Relaxed surfaces of CdMnO3 (Pnma)

Miller indices refer to the conventional cell with roughly a = 5.3 Å, b = 7.4 Å, c = 5.2 Å. A slab's termination, or an adsorbate's site, needn't be the most stable one. Unless it was free, the lattice is the bulk crystal's, which may come from another functional.

A (121) slab (16 Cd, 16 Mn and 48 O atoms, net moment 48 μB), relaxed in r2SCAN+U:
80
Lattice="7.4452 0 0 -0.1001 10.5226 0 0 0 24.562" pbc="T T F"
O 3.589 1.595 7.388
O 7.298 3.605 7.448
O 3.71 6.855 7.409
O 7.214 8.923 7.379
O 1.832 5.161 7.911
Cd 1.813 2.687 8.013
Cd 5.445 2.685 8.129
Cd 1.882 7.916 8.087
Cd 5.605 7.719 8.228
O 1.855 10.16 8.186
O 5.676 0.381 8.272
Mn 3.73 0.163 8.445
Mn 7.343 10.327 8.429
Mn 0.05 5.066 8.462
Mn 3.607 5.437 8.481
O 5.553 5.297 8.56
O 3.475 3.647 9.337
O 0.233 6.885 9.253
O 3.999 8.942 9.326
O 0.489 1.513 9.439
O 3.551 0.973 10.045
O 0.286 4.258 10.036
O 3.301 6.338 9.983
O 7.154 9.488 10.014
O 5.645 2.589 10.438
Cd 1.721 0.085 10.927
Cd 5.552 0.139 10.883
Mn 0.057 2.578 10.939
Mn 3.785 2.684 10.924
O 5.597 7.404 10.854
Mn 0.012 7.813 10.889
Mn 3.749 7.951 10.904
Cd 5.755 5.195 11.013
O 1.885 8.365 10.959
Cd 1.995 5.102 11.24
O 1.913 2.667 11.414
O 7.214 1.05 12.031
O 4.026 4.242 11.965
O 0.309 6.32 11.989
O 4.166 9.371 12.084
O 4.104 1.561 12.531
O 7.052 3.762 12.478
O 3.464 6.814 12.573
O 7.192 8.892 12.597
O 1.859 10.466 13.148
Cd 1.777 8.032 13.322
Cd 5.463 7.938 13.549
Mn 3.816 0.033 13.623
Cd 2.152 2.526 13.635
O 1.887 4.768 13.603
Mn -0.012 10.45 13.638
Cd 5.766 2.472 13.679
Mn 0.024 5.183 13.658
Mn 3.761 5.321 13.673
O 5.62 5.729 13.708
O 5.673 0.022 14.124
O 0.321 1.638 14.517
O 4.064 3.645 14.548
O 3.486 8.876 14.526
O 0.472 6.796 14.579
O 3.383 1.098 15.123
O 7.219 4.192 15.236
O 0.298 9.486 15.225
O 3.54 6.248 15.309
O 5.665 7.837 16.002
Mn 0.143 2.449 16.117
Mn 3.874 2.807 16.133
Mn 0.166 7.697 16.081
Mn 3.723 8.068 16.1
O 5.642 2.231 16.29
Cd 5.613 5.415 16.334
O 1.918 2.973 16.376
Cd 5.773 10.449 16.433
Cd 1.891 5.217 16.475
Cd 1.959 10.446 16.549
O 1.94 7.972 16.651
O 3.919 9.529 17.114
O 0.284 1.016 17.174
O 4.004 4.211 17.183
O 0.062 6.278 17.153

A (001) slab (8 Cd, 8 Mn and 24 O atoms, net moment 24 μB), relaxed in r2SCAN+U:
40
Lattice="5.2998 0 0 0 7.4366 0 0 0 24.3664" pbc="T T F"
O 4.291 0.072 7.358
O 4.291 3.646 7.358
O 2.53 5.577 7.844
Cd 0.034 5.577 7.975
Cd 0.12 1.859 8.138
O 2.462 1.859 8.412
Mn 2.837 3.779 8.356
Mn 2.837 7.376 8.356
O 1.028 3.976 9.279
O 1.028 7.179 9.279
O 3.65 4.017 9.939
O 3.65 7.138 9.939
O 5.094 1.859 10.391
Mn 0.045 0.01 10.837
Mn 0.045 3.708 10.837
Cd 2.829 1.859 10.868
Cd 2.391 5.577 10.905
O 0.127 5.577 11.284
O 1.555 0.344 11.893
O 1.555 3.374 11.893
O 4.205 0.344 12.473
O 4.205 3.374 12.473
O 2.777 5.577 13.083
Mn 2.695 0.01 13.529
Cd 0.179 1.859 13.499
Mn 2.695 3.708 13.529
Cd 5.041 5.577 13.462
O 2.444 1.859 13.975
O 1 4.017 14.428
O 1 7.138 14.428
O 3.678 3.976 15.088
O 3.678 7.179 15.088
O 5.112 1.859 15.955
Mn 0.187 3.779 16.011
Mn 0.187 7.376 16.011
Cd 2.77 1.859 16.229
Cd 2.684 5.577 16.392
O 5.18 5.577 16.523
O 1.641 0.072 17.008
O 1.641 3.646 17.008

A (100) slab (8 Cd, 8 Mn and 24 O atoms, net moment 24 μB), relaxed in r2SCAN+U:
40
Lattice="5.229 0 0 0 7.4366 0 0 0 24.5285" pbc="T T F"
O 1.595 3.832 7.361
O 1.595 7.322 7.361
Cd 2.533 1.859 8.105
O 4.902 5.577 8.059
Cd 2.684 5.577 8.238
O 0.178 1.859 8.35
Mn 0.179 3.792 8.398
Mn 0.179 7.363 8.398
O 3.603 0.232 9.296
O 3.603 3.486 9.296
O 0.982 4.041 9.978
O 0.982 7.114 9.978
Cd 5.161 1.859 10.712
O 3.072 5.577 10.773
Mn 2.655 3.733 10.889
Mn 2.655 7.422 10.889
O 2.164 1.859 10.953
Cd 0.018 5.577 11.29
O 4.157 0.335 11.996
O 4.157 3.384 11.996
O 1.543 4.053 12.532
O 1.543 7.102 12.532
Cd 2.632 1.859 13.238
Mn 0.041 0.014 13.64
Mn 0.041 3.704 13.64
O 4.778 5.577 13.576
O 0.457 1.859 13.756
Cd 2.546 5.577 13.816
O 3.597 0.322 14.551
O 3.597 3.396 14.551
O 0.988 3.951 15.232
O 0.988 7.204 15.232
Mn 2.793 0.074 16.131
Mn 2.793 3.644 16.131
O 2.793 5.577 16.179
Cd 0.07 1.859 16.29
Cd 5.147 5.577 16.424
O 2.288 1.859 16.47
O 4.209 0.114 17.167
O 4.209 3.604 17.167

A (010) slab (8 Cd, 8 Mn and 24 O atoms, net moment 24.2 μB), relaxed in r2SCAN+U with the first 14 atoms held:
40
Lattice="5.229 0 0 0 5.2998 0 0 0 27.7479" pbc="T T F"
Mn 0 0 11.262
Mn 2.615 2.65 11.262
O 1.071 1.551 11.616
O 1.543 4.2 11.616
Cd 2.563 0.219 13.121
O 3.089 2.513 13.121
Cd 0.051 2.869 13.121
O 4.755 5.162 13.121
O 1.071 1.551 14.627
O 1.543 4.2 14.627
Mn 0 0 14.98
Mn 2.615 2.65 14.98
O 3.686 1.099 15.334
O 4.158 3.749 15.334
O 1.149 1.486 7.169
O 1.466 4.136 7.169
Mn 2.493 2.599 7.631
Mn 0.122 5.249 7.631
O 3.76 1.226 7.821
O 4.083 3.876 7.821
Cd 5.095 2.471 9.281
Cd 2.748 5.121 9.281
O 0.54 0.157 9.405
O 2.074 2.806 9.405
O 3.698 1.119 10.867
O 4.146 3.769 10.867
O 0.475 0.136 16.841
Cd 5.186 2.417 16.814
O 2.139 2.786 16.841
Cd 2.658 5.067 16.814
O 3.679 1.074 18.346
O 4.165 3.724 18.346
Mn 2.625 2.632 18.731
Mn 5.219 5.282 18.731
O 1.055 1.544 19.117
O 1.56 4.194 19.117
Cd 2.689 0.237 20.429
Cd 5.155 2.887 20.429
O 3 2.477 20.564
O 4.844 5.127 20.564

A (120) slab (16 Cd, 16 Mn and 48 O atoms, net moment 48 μB), relaxed in r2SCAN+U:
80
Lattice="5.229 0 0 0 12.9482 0 0 0 26.2354" pbc="T T F"
O 0.294 7.636 6.722
O 5.18 1.061 6.832
Cd 0.076 11.97 7.661
Cd 5.205 5.646 7.786
O 4.166 9.971 7.79
O 3.029 5.565 7.883
Mn 0.043 8.695 7.948
O 2.24 12.027 7.906
Mn 5.196 2.285 7.965
O 1.02 3.737 8.107
O 3.615 2.9 8.558
O 1.458 9.389 8.655
Cd 2.674 0.896 9.158
Mn 2.606 4.416 9.179
Mn 2.678 10.867 9.248
O 4.724 7.635 9.253
O 0.506 1.312 9.435
Cd 2.569 7.598 9.448
O 4.216 12.018 9.626
O 1.363 5.82 9.801
O 4.076 5.058 10.268
O 1.459 11.827 10.485
O 3.152 9.619 10.704
Cd 5.148 3.17 10.817
Mn 0.004 0.051 10.871
O 2.091 3.378 10.867
Mn 5.208 6.527 10.867
Cd 0.088 9.973 10.978
O 3.649 1.201 11.159
O 1.069 8.023 11.391
O 3.641 7.215 11.733
O 1.067 1.099 12.05
Cd 2.635 5.249 12.211
Mn 2.552 2.241 12.308
Mn 2.634 8.714 12.327
O 4.725 11.835 12.305
O 0.46 5.593 12.409
Cd 2.552 12.131 12.454
O 4.08 3.337 12.733
O 1.549 10.195 12.943
O 4.164 9.396 13.292
O 1.465 3.306 13.502
O 3.074 1.05 13.827
Cd 5.167 7.46 13.781
Mn 5.167 4.402 13.927
O 2.111 7.756 13.93
Mn 0.02 10.877 13.908
Cd 0.021 1.394 14.024
O 3.682 5.544 14.185
O 1.027 12.376 14.503
O 3.683 11.568 14.844
O 1.035 5.441 15.076
Cd 2.702 9.617 15.257
Mn 2.594 0.116 15.369
O 4.706 3.264 15.369
Cd 2.533 3.473 15.419
Mn 2.618 6.591 15.365
O 0.538 9.972 15.531
O 4.074 7.764 15.751
O 1.461 1.584 15.967
O 3.978 0.822 16.435
O 1.601 7.573 16.609
O 3.121 5.33 16.8
Cd 5.183 11.993 16.788
Mn 0.063 8.724 16.988
O 2.109 11.956 16.983
Mn 5.221 2.226 17.057
Cd 0.06 5.746 17.077
O 4.072 10.201 17.58
O 1 3.743 17.677
O 3.634 2.906 18.128
Mn 2.581 4.358 18.27
O 4.855 7.564 18.329
Mn 2.658 10.896 18.288
Cd 2.59 0.997 18.45
O 0.415 1.078 18.352
O 1.551 9.62 18.445
Cd 2.69 7.62 18.575
O 2.566 5.581 19.403
O 2.908 11.954 19.514
